Relaxed structures: amorphous SiO2/HfO2 with an oxide layer of 75% Na and 25% Ba

Each slab has the added oxide between SiO2 below and HfO2 above. Learned potentials melted, quenched and relaxed it. DFT then relaxed only its middle, for up to 12 steps.

A slab (Ba2Hf24Na6O101Si24), relaxed in r2SCAN:
157
Lattice="10.5 0 0 0 10.5 0 0 0 28" pbc="T T F"
O 4.816 9.271 5.02
O 5.303 1.534 5.146
O 2.946 6.941 5.243
O 7.318 10.379 5.231
O 1.127 8.597 5.334
O 5.71 4.229 5.447
Si 5.718 0.02 5.594
O 1.994 0.681 5.664
O 5.503 6.865 5.728
Si 4.252 7.87 5.736
O 0.053 6.23 5.811
O 7.854 5.862 5.946
Si 1.434 7.113 5.929
O 9.991 10.393 5.937
Si 5.011 2.874 6.029
O 3.381 3.003 5.994
O 0.699 2.908 6.104
Si 8.499 0.38 6.243
O 8.59 2.023 6.221
Si 6.28 5.552 6.235
Si 1.025 9.971 6.163
Si 2.096 2.129 6.42
Si 9.253 5.872 6.778
Si 9.8 2.844 6.951
O 5.594 0.103 7.217
O 3.852 8.416 7.203
O 9.397 4.352 7.317
O 1.685 7.072 7.549
O 5.571 2.79 7.573
O 1.512 9.627 7.693
O 8.112 10.235 7.687
O 6.005 5.307 7.836
O 2.183 1.842 8.024
O 9.069 6.907 8.042
Si 2.499 8.381 8.084
O 10.091 1.973 8.287
Si 6.66 10.375 8.399
Si 5.738 3.947 8.712
O 6.103 8.91 8.995
Si 1.031 1.967 9.185
O 4.255 3.855 9.343
Si 8.938 7.522 9.581
O 2.808 8.326 9.631
O 7.037 0.662 9.764
O 6.934 3.951 9.751
O 8.846 9.124 9.809
O 1.573 3.385 9.915
Na 9.839 4.567 9.902
O 7.482 6.974 10.13
O 2.774 5.701 10.226
O 0.775 0.871 10.326
Si 3.031 4.103 10.345
O 10.275 7.039 10.411
Si 6.245 8.036 10.372
Si 3.218 7.177 10.702
Si 7.903 10.131 10.731
O 4.841 7.358 10.876
O 8.798 3.284 11.374
Si 7.258 3.636 11.351
O 6.815 9.136 11.468
Si 0.053 0.351 11.742
O 8.906 0.415 11.676
O 6.045 2.592 11.711
O 3.522 3.686 11.818
O 2.208 7.471 11.937
Si 0.496 7.598 11.87
O 0.393 9.233 11.851
O 6.993 4.894 12.376
Si 4.696 2.801 12.627
O 0.529 1.119 13.026
O 10.395 6.742 13.029
O 4.149 1.441 13.148
Ba 9.987 3.944 13.619
Ba 2.739 9.991 13.67
O 5.218 3.708 13.91
Si 6.375 4.938 13.924
O 5.568 6.254 14.234
Na 3.314 5.563 14.492
Na 6.349 8.285 14.589
Na 9.822 0.124 14.763
O 7.635 4.495 14.907
O 1.398 4.469 15.035
Na 5.525 1.611 15.051
Na 9.969 7.546 15.101
O 4.719 9.75 15.185
O 1.042 9.251 15.437
O 8.272 9.133 15.481
O 9.787 3.152 16.658
O 2.846 0.651 16.944
O 6.183 3.252 16.927
Hf 1.156 4.361 16.9
O 9.805 5.736 16.857
O 6.419 0.643 16.959
O 3.058 3.317 17.001
Hf 8.058 4.351 16.983
O 2.925 5.815 16.978
O 6.392 5.746 17.09
Hf 4.618 9.954 17.069
O 9.866 0.261 17.154
Hf 7.943 9.749 17.244
Hf 1.312 9.785 17.255
Hf 4.637 4.493 17.496
O 6.058 8.638 17.637
O 3.188 8.685 17.726
O 0.838 8.072 18.237
Hf 9.851 1.839 18.447
O 8.39 8.102 18.358
Hf 2.862 1.937 18.543
O 1.062 2.955 18.515
Hf 2.682 6.98 18.544
Hf 6.366 1.919 18.566
O 8.127 3.016 18.568
Hf 9.869 6.761 18.576
Hf 6.568 6.994 18.578
O 1.181 0.509 19.039
O 8.056 0.532 19.041
O 4.631 0.588 18.969
O 4.643 3.18 18.986
O 1.118 5.646 19.002
O 8.136 5.628 19.011
O 4.614 6.033 18.991
O 2.873 1.683 20.673
O 6.369 1.68 20.675
O 9.873 1.679 20.679
O 2.875 6.933 20.681
O 6.371 6.929 20.684
O 9.87 6.929 20.683
O 2.868 4.406 20.876
O 6.369 4.405 20.875
O 9.874 4.402 20.874
O 2.869 9.658 20.878
O 6.372 9.652 20.874
O 9.87 9.653 20.87
Hf 1.119 0.269 21.16
Hf 4.622 0.267 21.161
Hf 8.12 0.268 21.16
Hf 1.12 5.518 21.168
Hf 4.619 5.519 21.169
Hf 8.122 5.519 21.166
Hf 2.87 2.93 22.261
Hf 6.368 2.932 22.259
Hf 9.871 2.933 22.261
Hf 2.87 8.183 22.265
Hf 6.371 8.181 22.265
Hf 9.871 8.185 22.263
O 1.128 1.637 22.633
O 4.622 1.637 22.633
O 8.113 1.64 22.631
O 1.127 6.89 22.637
O 4.621 6.886 22.643
O 8.122 6.889 22.639
O 1.119 4.077 22.694
O 4.616 4.077 22.689
O 8.122 4.079 22.686
O 1.116 9.33 22.688
O 4.622 9.327 22.687
O 8.121 9.331 22.687

A slab (Ba2Hf24Na6O101Si24), relaxed in r2SCAN:
157
Lattice="10.5 0 0 0 10.5 0 0 0 28" pbc="T T F"
O 3.835 1.949 5.025
O 5.42 7.312 5.024
O 4.566 9.791 5.107
O 7.179 9.641 5.185
O 4.214 4.76 5.272
O 2.009 0.063 5.459
O 0.617 8.298 5.516
O 9.753 10.49 5.517
O 2.869 7.014 5.563
Si 5.799 8.831 5.59
Si 3.579 0.453 5.668
O 0.619 5.64 5.651
Si 4.319 6.324 5.767
O 7.817 1.751 5.874
Si 3.627 3.347 5.871
Si 8.202 0.136 5.997
O 2.006 3.444 6.049
Si 0.658 9.84 6.013
Si 1.352 7.005 6.111
O 9.778 3.491 6.159
Si 0.667 4.243 6.481
Si 8.435 2.931 6.859
O 3.978 0.544 7.246
O 5.976 8.555 7.183
O 4.425 3.103 7.267
O 7.401 4.099 7.382
O 4.625 6.351 7.37
O 0.725 9.852 7.622
O 8.092 10.269 7.592
O 1.272 7.04 7.745
Si 4.677 1.736 8.105
O 0.771 4.534 8.08
O 8.822 2.155 8.226
Si 5.634 7.336 8.196
O 6.238 1.427 8.429
Si 7.788 0.97 8.64
O 6.863 6.361 8.646
Na 8.908 7.465 8.652
Si 7.158 4.748 8.904
Si 1.319 5.873 8.9
Si 0.699 9.799 9.228
O 3.943 1.575 9.527
O 4.9 7.786 9.543
O 2.772 6.104 9.571
O 5.915 4.044 9.675
O 2.203 9.429 9.686
O 8.483 4.809 9.815
O 10.224 8.673 9.837
O 0.178 0.682 9.895
O 0.305 5.939 10.107
O 8.06 0.777 10.191
Si 3.866 6.902 10.489
Si 9.42 5.6 10.948
O 8.857 7.148 11.018
Si 9.503 0.793 11.052
Si 4.159 1.399 11.149
Si 5.219 4.184 11.185
O 4.625 5.7 11.225
Si 2.404 9.35 11.304
Na 6.788 9.616 11.419
O 4.063 3.059 11.506
O 3.377 8.045 11.529
Si 9.871 8.422 11.605
O 2.928 0.359 11.687
O 5.478 0.828 11.772
O 9.15 9.881 11.794
O 1.004 8.885 12.021
O 9.893 1.845 12.144
O 6.428 4.13 12.247
O 9.778 4.859 12.275
Na 1.077 3.459 12.535
O 9.485 7.923 13.212
Na 8.607 3.119 13.428
O 7.314 6.25 13.439
O 6.901 8.862 13.462
Si 6.365 4.968 13.692
Si 7.92 7.729 13.849
O 4.808 5.195 14.018
Na 10.063 6.013 14.364
Ba 0.119 10.455 14.391
Ba 5.59 0.302 14.457
O 6.939 3.931 14.772
O 2.016 4.131 14.778
O 2.98 0.44 14.926
O 8.388 0.688 15.314
O 9.479 4.017 15.441
O 8.342 7.546 15.408
Hf 3.832 4.335 15.541
Hf 0.71 3.959 16.264
O 3.955 2.64 16.549
O 0.762 5.955 16.607
Na 2.504 7.535 16.647
O 1.068 1.962 16.741
Hf 7.706 4.023 16.699
O 1.172 9.544 16.678
Hf 2.734 0.443 16.801
O 6.492 2.268 16.831
O 6.395 5.73 16.783
O 3.748 5.683 16.91
O 3.971 9.194 17.034
O 6.87 9.372 17.054
Hf 7.864 0.78 17.157
Hf 7.642 7.347 17.241
O 8.887 2.625 17.653
O 8.706 5.541 17.707
O 9.337 7.878 18.24
O 9.432 0.254 18.319
O 4.074 0.711 18.441
Hf 5.1 2.415 18.398
Hf 10.498 6.056 18.418
Hf 0.312 9.271 18.43
Hf 5.335 9.515 18.403
Hf 0.061 2.007 18.507
O 0.677 4.042 18.496
Hf 5.138 5.542 18.453
O 6.577 4.071 18.795
O 6.18 7.51 18.819
O 6.568 0.645 18.945
O 4.02 3.998 18.933
O 1.378 7.55 18.935
O 1.421 0.496 18.963
O 0.148 2.296 20.575
O 5.394 2.312 20.574
O 0.152 5.799 20.577
O 5.397 5.802 20.575
O 0.145 9.305 20.57
O 5.395 9.299 20.567
O 2.672 2.306 20.774
O 7.922 2.305 20.769
O 2.675 5.803 20.77
O 7.927 5.8 20.764
O 2.672 9.304 20.762
O 7.919 9.301 20.773
Hf 1.557 0.553 21.056
Hf 6.81 0.554 21.056
Hf 1.559 4.054 21.061
Hf 6.806 4.054 21.059
Hf 6.808 7.549 21.055
Hf 1.56 7.554 21.054
Hf 4.143 2.305 22.16
Hf 9.393 2.301 22.158
Hf 4.144 5.804 22.16
Hf 9.392 5.799 22.157
Hf 4.143 9.303 22.15
Hf 9.395 9.3 22.155
O 0.186 0.549 22.529
O 5.435 0.555 22.522
O 0.186 4.049 22.531
O 5.437 4.056 22.534
O 0.187 7.556 22.524
O 5.437 7.554 22.527
O 2.996 0.552 22.581
O 8.246 0.554 22.583
O 2.995 4.057 22.591
O 8.245 4.054 22.585
O 8.246 7.546 22.583
O 2.996 7.557 22.581

A slab (Ba2Hf24Na6O101Si24), relaxed in r2SCAN:
157
Lattice="10.5 0 0 0 10.5 0 0 0 29" pbc="T T F"
O 3.696 0.195 5.465
O 1.957 2.213 5.502
O 0.95 10.071 5.551
O 6.264 9.827 5.665
O 7.103 7.134 5.838
O 8.821 9.131 5.848
Si 2.177 0.62 5.925
O 6.562 4.452 5.933
O 9.173 5.46 5.928
O 1.336 4.87 6.019
O 0.394 7.495 6.18
Si 5.102 0.3 6.321
O 3.919 3.954 6.277
Si 7.304 8.705 6.293
Si 10.387 9.056 6.336
O 5.554 1.892 6.441
Si 2.313 3.588 6.369
Si 7.601 5.665 6.375
Si 0.138 5.901 6.529
Si 5.445 3.518 6.735
O 2.238 0.575 7.533
O 4.855 10.169 7.805
O 2.057 3.175 7.916
O 6.982 8.707 7.906
O 10.259 9.547 7.878
O 7.612 5.646 7.997
O 0.058 5.784 8.144
O 5.776 3.847 8.325
Si 1.889 1.726 8.601
O 4.657 7.613 8.71
Si 5.565 8.991 8.671
O 1.849 7.819 8.799
O 0.335 1.472 8.997
Si 6.919 4.729 9.129
Si 10.296 10.442 9.207
Si 1.069 6.424 9.266
Si 3.273 7.353 9.508
O 2.628 5.805 9.619
O 8.008 3.757 9.812
O 2.857 1.771 9.876
O 8.845 0.092 9.955
O 5.731 9.366 10.206
O 6.149 5.547 10.284
O 0.765 9.754 10.34
Na 3.857 4.132 10.504
O 0.212 6.502 10.602
O 3.558 8.032 10.96
Si 8.283 3.595 11.411
Si 4.642 9.19 11.406
Si 8.625 0.467 11.534
Si 3.019 1.432 11.49
O 3.923 0.092 11.563
O 8.64 2.075 11.735
O 9.437 4.581 11.881
Si 6.082 5.41 11.956
Si 0.875 10.052 11.964
O 1.556 1.059 12.077
Si 10.429 5.872 12.088
O 7.229 10.449 12.118
O 3.76 2.618 12.193
O 6.875 3.939 12.187
O 4.596 5.412 12.421
O 9.82 10.364 12.445
O 7.065 6.523 12.569
O 5.357 8.785 12.781
O 1.207 5.419 12.877
O 9.593 6.999 12.926
Na 5.779 1.973 12.958
O 1.547 9.079 12.995
Na 2.868 7.045 13.067
Si 6.609 9.662 13.442
Na 3.013 4.196 13.557
Si 8.138 7.045 13.675
O 7.724 8.605 13.985
O 6.118 0.269 14.437
O 8.202 6.208 15.023
O 2.965 5.731 15.151
Ba 0.683 10.407 15.27
Ba 0.189 5.282 15.405
Na 6.096 5.92 15.786
O 1.207 2.357 16.005
O 1.654 7.816 16.14
Si 3.048 6.919 16.171
O 4.482 7.707 16.206
Na 5.088 10.341 16.272
O 3.483 1.125 17.748
O 9.934 3.895 17.734
O 10.03 9.141 17.74
O 6.515 3.874 17.79
O 2.954 6.431 17.798
O 6.586 9.122 17.824
O 6.559 1.379 17.889
O 9.866 1.359 17.851
Hf 1.194 2.664 17.897
O 3.076 3.699 17.917
O 6.616 6.631 17.918
O 10.01 6.623 17.875
O 3.063 8.971 18.079
Hf 8.307 7.932 18.245
Hf 1.227 7.958 18.228
Hf 4.809 2.646 18.299
Hf 8.252 2.681 18.265
Hf 4.893 7.958 18.256
Hf 3.072 0.022 19.387
Hf 6.583 0.028 19.41
Hf 10.06 0.052 19.373
Hf 2.994 5.151 19.409
Hf 6.527 5.257 19.398
Hf 10.037 5.259 19.386
O 1.223 4.159 19.534
O 1.35 1.411 19.662
O 4.807 4.135 19.706
O 8.276 4.139 19.668
O 1.225 9.418 19.651
O 4.882 9.436 19.684
O 8.331 9.389 19.651
O 4.774 6.647 19.815
O 1.308 6.663 19.838
O 4.832 1.449 19.913
O 8.281 1.445 19.876
O 8.307 6.693 19.857
O 3.048 0.283 21.525
O 6.553 0.283 21.525
O 10.051 0.282 21.526
O 3.056 5.533 21.525
O 6.557 5.533 21.521
O 10.053 5.532 21.524
O 3.057 2.81 21.725
O 6.558 2.811 21.722
O 10.056 2.81 21.723
O 3.056 8.062 21.719
O 6.554 8.06 21.716
O 10.056 8.06 21.719
Hf 1.305 1.698 22.011
Hf 4.808 1.7 22.009
Hf 8.306 1.698 22.011
Hf 1.306 6.949 22.006
Hf 4.805 6.949 22.005
Hf 8.305 6.949 22.004
Hf 3.057 4.284 23.111
Hf 6.558 4.288 23.109
Hf 10.056 4.284 23.111
Hf 3.054 9.536 23.109
Hf 6.554 9.533 23.108
Hf 10.054 9.535 23.109
O 1.303 0.33 23.483
O 4.802 0.331 23.481
O 8.304 0.331 23.486
O 1.305 3.138 23.539
O 4.809 3.141 23.536
O 8.306 3.141 23.536
O 1.306 5.58 23.48
O 4.808 5.581 23.478
O 8.305 5.584 23.482
O 1.304 8.389 23.531
O 4.805 8.389 23.532
O 8.303 8.39 23.528

A slab (Ba2Hf24Na6O101Si24), relaxed in r2SCAN:
157
Lattice="10.5 0 0 0 10.5 0 0 0 29" pbc="T T F"
O 8.274 3.358 5.445
O 6.327 1.685 5.527
O 5.627 4.313 5.761
O 10.084 5.055 5.854
O 4.597 10.316 5.887
O 1.891 0.118 5.986
Si 6.782 3.162 6.017
O 0.167 2.249 6.16
Si 9.652 3.538 6.301
O 1.067 7.062 6.307
O 9.02 7.674 6.327
O 9.786 10.264 6.286
O 7.184 9.766 6.389
Si 5.993 0.391 6.455
O 3.271 8.268 6.527
O 3.303 5.57 6.602
Si 3.222 9.884 6.607
Si 0.534 0.724 6.689
Si 10.114 6.482 6.665
Si 8.67 9.215 6.817
Si 4.653 4.762 7.026
Si 2.508 6.942 7.019
O 6.888 3.154 7.645
O 4.352 3.371 7.863
O 9.363 3.619 7.885
O 5.704 0.952 7.978
O 5.41 5.811 7.992
O 3.261 10.345 8.159
O 0.81 0.624 8.319
O 9.987 6.098 8.257
O 8.748 9.251 8.439
Si 5.638 2.513 8.451
O 2.224 7.022 8.611
Si 9.175 4.836 8.923
O 6.569 7.898 8.937
Si 2.168 0.381 9.208
O 7.698 5.417 9.187
Si 6.348 6.304 9.192
Si 7.763 8.845 9.682
Na 4.929 9.466 9.734
O 5.873 2.637 10.005
Si 1.98 7.793 10.033
O 1.913 9.416 9.961
O 2.744 1.405 10.279
O 9.855 4.449 10.319
O 7.015 9.983 10.463
O 5.684 6.29 10.709
O 8.622 7.902 10.686
O 3.311 7.18 10.755
O 0.681 7.383 10.868
O 4.175 4.342 10.969
Si 4.197 5.945 11.301
Si 5.305 3.227 11.4
Si 3.392 0.919 11.757
Si 9.827 7.71 11.76
O 4.061 10.003 11.751
Si 10.104 4.776 11.881
O 4.579 1.992 12.134
O 1.221 4.736 12.122
O 6.537 3.737 12.304
O 9.538 6.21 12.411
O 9.293 3.677 12.75
O 2.18 1.197 12.82
O 3.675 5.902 12.872
O 9.958 8.818 12.888
Ba 6.403 10.139 12.944
Na 10.103 0.809 13.171
Si 2.309 5.014 13.318
O 7.846 1.628 13.422
Si 7.774 3.218 13.356
O 2.921 3.592 13.721
Si 2.446 2.113 14.17
Na 1.243 8.32 14.31
O 1.564 5.783 14.496
O 7.567 4.082 14.688
O 1.026 2.11 14.932
Na 9.619 5.005 14.879
O 3.661 1.499 15.006
Ba 5.647 5.637 15.231
O 6.683 8.487 15.241
Na 8.992 8.605 15.641
O 0.707 10.012 16.032
O 4.336 9.592 16.119
O 0.419 7.306 16.233
O 3.44 4.894 16.348
Si 5.868 9.165 16.434
Hf 1.596 5.674 16.608
Hf 4.307 1.05 16.828
Hf 0.678 1.316 16.767
O 0.064 4.31 16.844
O 6.362 0.188 16.988
O 9.304 1.642 17.286
O 5.447 2.678 17.351
O 2.576 2.055 17.528
Hf 0.839 8.737 17.672
O 5.652 5.457 17.767
O 5.963 8.321 17.84
Hf 7.388 2.05 17.887
O 2.304 7.271 17.903
O 9.383 8.601 17.947
Hf 4.081 4.241 18.178
O 1.13 0.189 18.532
O 2.036 4.737 18.502
Hf 10.109 4.028 18.749
O 4.137 0.393 18.836
O 8.235 3.427 18.996
O 7.722 6.104 19.334
Hf 5.829 6.744 19.276
O 7.177 0.918 19.413
O 0.013 5.86 19.369
Hf 5.851 9.868 19.368
Hf 2.49 1.446 19.543
Hf 9.135 7.411 19.489
Na 9.52 0.637 19.648
O 4.058 5.772 19.673
Hf 2.116 6.39 19.683
O 0.697 2.68 19.786
O 3.854 2.937 19.827
O 0.722 8.17 19.862
O 4.483 8.399 19.94
O 7.436 8.569 19.946
O 2.361 4.658 21.503
O 5.862 4.662 21.505
O 9.353 4.663 21.505
O 2.36 9.907 21.498
O 5.861 9.911 21.5
O 9.352 9.911 21.5
O 2.364 2.132 21.694
O 5.865 2.134 21.7
O 9.363 2.135 21.698
O 2.363 7.381 21.696
O 5.863 7.384 21.7
O 9.362 7.384 21.698
Hf 0.614 3.247 21.986
Hf 4.114 3.248 21.985
Hf 7.613 3.252 21.989
Hf 0.613 8.496 21.982
Hf 4.115 8.496 21.983
Hf 7.612 8.501 21.986
Hf 2.364 0.66 23.081
Hf 5.864 0.661 23.085
Hf 9.362 0.662 23.084
Hf 2.363 5.911 23.086
Hf 5.864 5.912 23.09
Hf 9.362 5.913 23.089
O 0.615 1.807 23.511
O 4.113 1.807 23.512
O 7.614 1.809 23.512
O 0.612 4.617 23.457
O 4.113 4.616 23.459
O 7.611 4.619 23.467
O 0.614 7.059 23.512
O 4.112 7.059 23.513
O 7.614 7.06 23.514
O 0.611 9.866 23.451
O 4.112 9.866 23.454
O 7.611 9.868 23.462

A slab (Ba2Hf24Na6O101Si24), relaxed in r2SCAN:
157
Lattice="10.5 0 0 0 10.5 0 0 0 29" pbc="T T F"
O 10.432 10.447 5.259
O 2.629 0.649 5.36
O 0.204 5.222 5.357
O 7.85 9.579 5.382
O 0.784 2.546 5.537
O 2.8 4.302 5.476
O 8.093 5.905 5.548
O 5.471 4.987 5.588
O 6.049 7.687 5.741
O 9.876 7.841 5.71
Si 1.084 0.961 5.84
O 5.212 10.276 5.756
Si 1.238 4.073 5.938
Si 9.383 9.387 5.952
O 4.524 2.376 6.072
Si 6.55 6.152 6.055
Si 9.622 6.257 6.057
Si 6.425 9.243 6.14
Si 4.026 0.804 6.228
Si 4.257 4.004 6.171
O 1.032 0.646 7.428
O 1.184 4.244 7.55
O 6.723 6.075 7.649
O 9.28 9.691 7.557
O 4.113 4.438 7.729
O 9.85 6.064 7.676
O 6.734 9.429 7.742
O 3.598 0.367 7.761
Si 8.024 10.09 8.505
Si 2.177 0.593 8.55
O 7.815 1.216 8.596
Si 0.467 5.274 8.57
O 7.867 3.981 8.809
O 5.628 2.714 8.875
Si 7.152 5.438 9.095
Si 4.719 4.044 9.166
O 1.493 6.38 9.193
O 2.125 2.01 9.274
Si 7.209 2.56 9.28
Na 5.225 9.176 9.407
O 2 9.889 9.586
O 5.71 5.147 9.778
O 10.491 4.395 9.866
O 7.777 9.539 9.973
O 7.918 6.362 10.183
O 3.561 3.876 10.255
O 10.159 9.815 10.617
Si 2.726 2.559 10.663
Si 1.935 6.649 10.74
O 3.543 6.81 10.806
O 7.399 2.412 10.87
Si 1.231 9.608 11.018
O 5.958 7.731 11.208
O 3.743 1.488 11.254
O 1.331 8.019 11.347
O 4.014 9.315 11.312
Si 8.733 9.601 11.289
Si 0.413 4.191 11.473
Si 7.367 6.976 11.649
O 5.973 0.372 11.74
O 1.549 2.969 11.658
O 1.364 5.518 11.738
Si 4.428 7.767 11.79
Si 4.357 0.233 12.033
Si 7.158 1.415 12.111
O 8.414 8.23 12.054
O 8.438 0.381 12.274
O 1.597 10.475 12.274
O 9.844 3.843 12.542
O 7.166 6.146 12.946
O 4.261 7.593 13.34
O 6.928 2.242 13.445
O 4.209 0.243 13.591
Na 8.335 4.583 13.843
Na 6.303 8.839 13.888
Na 1.946 7.74 14.043
Ba 0.487 1.083 14.197
Na 2.7 3.898 14.175
O 4.93 3.936 14.199
Si 6.032 2.929 14.678
O 2.085 5.786 15.304
O 2.234 9.571 15.442
Hf 3.915 0.233 15.54
O 2.546 1.948 15.461
Ba 4.689 6.176 15.455
O 5.541 1.717 15.672
O 7.215 3.568 15.651
O 5.484 9.407 15.927
O 8.191 0.401 17.038
O 0.551 0.667 16.982
O 0.366 7.618 16.951
O 0.604 3.815 17.198
Hf 1.58 5.847 17.157
O 7.847 7.712 17.226
Hf 6.956 2.22 17.267
O 3.167 4.102 17.32
O 2.932 7.56 17.318
Hf 1.576 9.172 17.348
Hf 2.101 2.369 17.391
O 3.195 0.451 17.488
Hf 6.767 9.44 17.525
Na 7.084 5.478 17.735
O 5.893 0.832 18.231
O 5.928 3.551 18.206
O 5.035 6.043 18.296
Hf 9.73 0.65 18.402
O 8.64 2.574 18.454
O 10.366 5.798 18.477
Hf 9.247 7.529 18.61
O 5.101 9.069 18.663
O 10.388 9.31 18.743
Hf 10.063 3.892 18.974
Hf 4.294 4.276 19.02
O 0.719 2.174 19.143
Hf 3.95 7.482 19.072
Hf 4.209 0.349 19.211
O 2.571 5.773 19.248
O 3.401 2.288 19.282
O 2.565 9.298 19.317
O 7.83 9.316 19.358
O 8.148 5.991 19.623
O 5.574 7.595 20.709
O 0.509 4.142 20.827
O 5.582 4.396 20.805
O 0.59 0.42 21.01
O 5.826 0.58 21.037
O 3.092 4.083 21.039
O 0.549 7.472 20.952
O 3.014 7.545 20.98
O 3.031 0.427 21.125
Hf 2.191 2.291 21.266
O 8.286 3.784 21.329
Hf 1.985 5.746 21.285
Hf 1.903 9.242 21.349
Hf 7.018 9.24 21.272
Hf 7.227 5.61 21.456
O 8.262 7.636 21.5
O 8.337 0.152 21.924
Hf 7.139 2.089 22.415
Hf 4.501 7.518 22.394
Hf 9.865 3.969 22.513
Hf 4.621 4.219 22.548
Hf 4.553 0.332 22.646
Hf 10.098 0.632 22.645
Hf 9.924 7.311 22.55
O 3.778 2.296 22.717
O 0.862 2.295 22.792
O 5.85 6.048 22.83
O 5.797 9.055 22.842
O 0.671 5.721 22.854
O 3.358 5.836 22.883
O 8.731 5.662 22.973
O 0.27 9.206 22.998
O 3.247 9.179 22.955
O 6.31 3.575 23.334
O 8.949 2.241 23.354
O 6.079 1.022 23.654

A slab (Ba2Hf24Na6O101Si24), relaxed in r2SCAN:
157
Lattice="10.5 0 0 0 10.5 0 0 0 29" pbc="T T F"
O 8.019 7.15 5.475
O 6.321 9.27 5.58
O 5.318 6.712 5.727
O 8.17 0.663 5.93
O 4.869 4.063 5.868
O 5.598 1.404 6.102
O 0.346 6.641 6.122
Si 6.573 7.713 6.053
O 3.066 2.214 6.28
Si 6.651 0.181 6.367
O 2.818 5.676 6.373
O 0.367 1.914 6.518
Si 4.449 5.534 6.467
Si 9.285 6.987 6.513
Si 4.62 2.615 6.6
O 8.524 3.012 6.699
Si 9.27 1.555 6.795
O 1.88 10.378 6.845
Si 1.857 1.486 7.077
Si 1.638 6.504 7.124
O 9.398 8.479 7.166
O 8.886 5.684 7.396
O 2.342 7.92 7.444
O 6.735 7.722 7.673
Si 8.494 4.187 7.812
O 6.513 10.289 7.965
O 9.37 0.597 8.118
O 4.791 5.529 8.063
Si 1.972 9.331 8.079
O 4.869 2.918 8.201
Si 9.541 9.507 8.422
O 7.057 4.287 8.512
O 1.124 5.967 8.59
O 2.27 1.735 8.665
O 9.59 3.572 8.84
Si 6.81 8.898 8.783
Si 5.484 4.293 8.857
O 0.569 9.319 8.915
O 3.149 9.835 9.071
O 8.309 9.033 9.419
O 2.858 3.879 9.831
Si 1.865 5.257 9.912
O 5.599 9.138 9.895
Si 2.861 2.249 10.044
Si 4.264 10.157 10.167
O 4.246 1.299 10.289
Si 9.642 3.909 10.509
O 5.545 4.462 10.467
O 0.556 4.693 10.716
O 2.721 6.295 10.73
O 8.307 4.894 10.818
Na 4.627 7.291 11.095
O 1.886 1.833 11.257
Si 6.778 4.939 11.429
O 9.549 2.788 11.619
O 10.26 7.195 11.601
O 3.843 9.533 11.6
O 6.693 6.543 11.702
Na 8.687 0.723 12.128
O 1.3 9.293 12.296
Hf 8.487 6.852 12.63
Si 10.467 8.442 12.608
O 8.95 9.016 12.628
Si 1.548 1.694 12.848
Si 2.792 9.652 12.836
O 6.598 4.212 12.855
Ba 1.806 5.785 13.062
O 0.11 1.125 13.324
O 2.724 0.668 13.409
O 9.518 5.234 13.378
O 1.503 3.158 13.539
O 7.97 2.199 13.786
Hf 9.854 3.07 13.933
O 3.279 8.521 13.852
O 0.047 7.683 14.094
Si 7.066 3.462 14.242
O 7.822 7.126 14.543
O 8.194 4.278 15.201
O 5.871 3.276 15.28
O 0.748 4.997 15.386
Hf 9.468 6.142 15.407
Si 3.364 8.343 15.53
O 2.79 6.77 15.605
Ba 10.472 9.858 15.746
O 10.167 2.245 15.773
O 4.966 8.413 15.811
Na 6.201 0.656 16.043
Na 1.894 3.055 16.189
O 2.412 9.377 16.245
Si 1.58 6.016 16.418
Hf 6.739 7.658 16.413
O 7.942 9.309 16.662
O 0.353 7.002 16.776
O 8.294 6.396 17.023
Hf 6.819 3.954 17.065
O 5.734 5.88 17.059
O 7.449 2.064 17.205
O 2.204 5.078 17.537
Hf 9.408 2.277 17.613
O 5.032 0.549 17.932
O 8.658 4.153 18.044
O 9.688 0.37 18.333
O 0.647 2.778 18.421
O 6.54 8.15 18.428
O 5.522 3.694 18.536
Hf 8.254 9.476 18.694
O 4.005 7.721 18.904
Na 1.688 0.825 18.98
Hf 5.094 6.013 18.965
Hf 8.833 6.016 19.035
O 3.121 2.626 19.131
O 9.37 7.93 19.052
Hf 5.013 9.4 19.196
Hf 4.876 1.938 19.324
Hf 1.788 4.132 19.301
Na 1.642 7.612 19.51
O 6.806 0.004 19.784
O 3.429 5.298 19.841
O 0.112 5.393 19.751
O 6.959 5.744 19.765
O 3.587 0.143 19.891
O 1.681 3.968 21.422
O 5.177 3.969 21.424
O 8.686 3.971 21.424
O 1.677 9.219 21.416
O 5.187 9.22 21.418
O 8.681 9.221 21.417
O 1.685 1.247 21.605
O 5.18 1.248 21.61
O 8.683 1.247 21.61
O 1.682 6.493 21.614
O 5.182 6.495 21.612
O 8.68 6.496 21.613
Hf 3.432 0.13 21.895
Hf 6.931 0.13 21.898
Hf 10.433 0.128 21.897
Hf 3.431 5.376 21.907
Hf 6.93 5.38 21.904
Hf 10.431 5.377 21.907
Hf 1.684 2.712 23.003
Hf 5.181 2.712 23.005
Hf 8.684 2.712 23.003
Hf 1.681 7.963 23.001
Hf 5.183 7.964 23.001
Hf 8.681 7.967 23.002
O 3.431 1.56 23.43
O 6.931 1.566 23.426
O 10.435 1.563 23.423
O 3.427 4.003 23.38
O 6.932 4.006 23.375
O 10.436 4.005 23.381
O 3.434 6.813 23.433
O 6.93 6.816 23.43
O 10.43 6.815 23.429
O 3.429 9.253 23.363
O 6.933 9.259 23.373
O 10.431 9.257 23.372
